Relaxed structures: AlAs0.6875P0.3125/GaAs0.625P0.375 on GaAs(001)

Each layer is strained to the substrate's lattice, and an alloy is one quasirandom cell.

A superlattice of the two layers (Al24As35Ga24P13), relaxed in r2SCAN:
96
Lattice="7.9917 0 0 0 7.9917 0 0 0 33.1331" pbc="T T T"
Al 3.999 4.034 0.653
Al 7.989 4 0.682
Al 4.034 7.955 0.705
Al 7.951 7.987 0.734
As 2.005 4.001 2.071
As 5.987 4 2.073
As 2.003 7.987 2.094
P 5.986 7.986 2.079
Al 5.986 1.957 3.437
Al 5.997 6.034 3.442
Al 2.005 2.007 3.487
Al 1.994 5.984 3.493
As 4.012 2.002 4.881
As 7.975 2.002 4.87
As 4.012 5.989 4.865
As 7.975 5.99 4.883
Al 7.989 0.003 6.275
Al 4.045 4.005 6.294
Al 7.941 3.994 6.304
Al 3.999 7.982 6.264
As 2.005 4.004 7.666
P 5.986 4.004 7.67
As 2.005 7.983 7.67
As 5.987 7.984 7.673
Al 5.952 2.041 9.013
Al 5.991 5.952 9.048
Al 2.042 1.996 9.058
Al 2.001 5.996 9.093
P 4.013 2 10.391
As 7.977 1.999 10.389
P 4.012 5.992 10.391
P 7.976 5.992 10.385
Al 4.001 3.997 11.701
Al 7.988 4.04 11.735
Al 7.941 7.948 11.748
Al 4.047 7.99 11.715
As 2.007 4.001 13.118
As 5.986 4.001 13.125
As 2.006 7.986 13.089
P 5.986 7.985 13.106
Al 6.001 1.949 14.474
Al 1.99 1.988 14.506
Al 2.009 6.004 14.512
Al 5.982 6.041 14.48
As 4.004 1.984 15.886
As 7.983 1.984 15.909
As 4.004 6.007 15.906
As 7.984 6.007 15.887
Ga 3.996 0.005 17.32
Ga 4.005 3.99 17.287
Ga 7.983 4.009 17.3
Ga 0 7.977 17.33
As 2.005 4.002 18.689
As 5.987 4.001 18.706
As 2.004 7.985 18.733
As 5.988 7.985 18.734
Ga 1.999 2.012 20.103
Ga 5.993 2.009 20.109
Ga 2.043 5.978 20.132
Ga 5.949 5.981 20.137
As 0.002 2.019 21.509
As 3.994 2.015 21.506
As 0.001 5.973 21.5
P 3.995 5.974 21.489
Ga 3.995 7.936 22.819
Ga 0 4.001 22.945
Ga 3.996 4.05 22.893
Ga 0.001 7.988 22.867
P 2.014 4.012 24.233
P 5.978 4.012 24.233
As 2.013 7.978 24.238
As 5.978 7.978 24.238
Ga 2.05 2.049 25.565
Ga 5.942 2.049 25.567
Ga 2.001 5.945 25.61
Ga 5.991 5.944 25.611
As 0.001 2.017 26.924
P 3.994 2.019 26.92
P 0.001 5.972 26.918
P 3.995 5.974 26.92
Ga 3.992 3.998 28.248
Ga 3.995 7.99 28.204
Ga 0.004 4.051 28.298
Ga 0 7.935 28.252
As 2.014 7.975 29.637
As 5.977 7.975 29.634
As 2.015 4.012 29.684
As 5.977 4.012 29.666
Ga 1.998 1.981 31.04
Ga 5.993 1.99 31.025
Ga 2.057 6.011 31.093
Ga 5.936 6.001 31.078
As 4.003 1.983 32.445
As 7.984 1.982 32.441
As 7.985 6.01 32.439
P 4.004 6.009 32.464
